Relaxed structures from a DFT study of the aqueous cleavage of the V-O bond of VO(OH)2-OVO(OH)2 (a cluster model of V2O5) by HF with H3O⁺; 3 further explicit waters, its parts already together

They can include metastable forms and fragments. Learned potentials proposed many of the starting structures.

The reactants' complex (1 F, 14 H, 11 O and 2 V atoms, charge +1, singlet), relaxed in B3LYP-D4 in a continuum of water:
28
pbc="F F F"
O 3.094 2.596 0.375
V 1.834 1.694 0.678
O 0.633 2.548 1.679
O 2.382 0.273 1.537
O 1.041 1.199 -0.846
V -0.571 1.197 -1.61
O -0.488 0.329 -2.922
O -1.08 2.843 -1.978
O -1.743 0.447 -0.507
F 0.364 -1.199 2.25
O -1.223 0.64 2.052
O 0.166 -2.563 0.185
O -2.237 -2.146 -0.859
O 1.873 -1.552 -1.423
H 0.736 3.469 1.979
H 1.642 -0.339 1.845
H -1.24 3.141 -2.891
H -2.029 -0.497 -0.68
H -0.658 1.459 2.103
H -0.563 -0.172 2.187
H -1.512 0.59 1.084
H 1.791 -0.584 -1.313
H 0.859 -2.17 -0.471
H -0.749 -2.441 -0.213
H -2.982 -2.533 -0.369
H 0.22 -2.017 1.056
H -2.341 -2.447 -1.777
H 2.781 -1.765 -1.152

The products' complex (1 F, 14 H, 11 O and 2 V atoms, charge +1, singlet), relaxed in B3LYP-D4 in a continuum of water:
28
pbc="F F F"
O -1.7 -0.621 0.687
V -0.757 -1.913 -0.079
O 0.981 -1.621 0.227
O -1.228 -3.471 0.613
O -0.997 -1.877 -1.634
V -1.029 1.807 -2.12
O -1.051 1.079 -3.511
O -2.438 1.294 -1.161
O 0.425 1.39 -1.272
F -1.08 3.552 -2.384
O -0.946 -0.14 3.299
O 1.335 2.252 1.204
O 2.175 -0.45 -1.901
O 1.4 -0.041 2.305
H 1.526 -1.296 -0.54
H -1.577 -4.199 0.068
H -2.042 0.116 0.122
H 1.112 0.719 -1.589
H 1.001 2.055 0.299
H -1.397 -0.328 2.443
H -3.193 0.864 -1.605
H -1.132 -0.905 3.868
H 1.432 0.904 1.882
H 2.198 2.676 1.076
H 3.108 -0.182 -1.861
H 2.059 -0.881 -2.764
H 0.493 -0.1 2.797
H 1.321 -0.683 1.532

An intermediate (1 F, 14 H, 11 O and 2 V atoms, charge +1, singlet), relaxed in B3LYP-D4 in a continuum of water:
28
pbc="F F F"
O -2.636 -0.053 1.405
V -2.22 -1.673 0.757
O -3.291 -2.729 1.222
O -2.175 -1.582 -1.014
O -0.644 -2.139 1.367
V 1.134 -1.836 1.337
O 1.411 -0.242 1.586
O 1.704 -2.246 -0.125
O -0.578 0.311 -2.315
F 1.947 -2.798 2.597
O 1.8 -0.429 -2.023
O -0.554 1.507 1.642
O 2.482 1.429 -0.35
O -0.025 2.493 -0.641
H -0.414 1.977 0.731
H -2.76 -2.124 -1.574
H 0.952 2.353 -0.638
H 0.788 -0.162 -2.184
H 2.182 0.334 -1.472
H 3.38 1.776 -0.237
H -0.576 1.126 -1.766
H -1.172 -0.326 -1.858
H -1.404 0.965 1.583
H 0.201 0.844 1.716
H -0.175 3.438 -0.799
H 2.271 0.905 0.459
H -3.415 0.086 1.973
H 1.788 -1.204 -1.38

An intermediate (1 F, 14 H, 11 O and 2 V atoms, charge +1, singlet), relaxed in B3LYP-D4 in a continuum of water:
28
pbc="F F F"
O -1.029 0.103 -2.738
V -1.069 -0.945 -1.286
O -2.558 -1.225 -0.891
O -0.227 -2.45 -1.614
O -0.3 -0.106 0.111
V 1.707 0.141 0.549
O 2.134 -0.058 -1.009
O 1.507 1.709 0.852
O 1.143 -1.412 1.794
F 3.278 -0.202 1.397
O 0.784 3.436 -1.185
O -1.789 0.551 2.034
O 1.192 1.541 -2.8
O -1.278 -2.025 2.755
H -1.754 -2.701 2.244
H -0.652 -3.321 -1.512
H 0.307 1.086 -2.92
H 0.224 -1.633 2.116
H -1.85 0.442 -3.136
H -0.933 0.215 0.88
H 1.061 2.964 -0.364
H 1.389 4.19 -1.273
H -1.812 -0.34 2.455
H -2.701 0.739 1.761
H -1.25 -2.364 3.665
H 1.688 0.912 -2.175
H 1.772 -1.635 2.499
H 1.017 2.387 -2.209
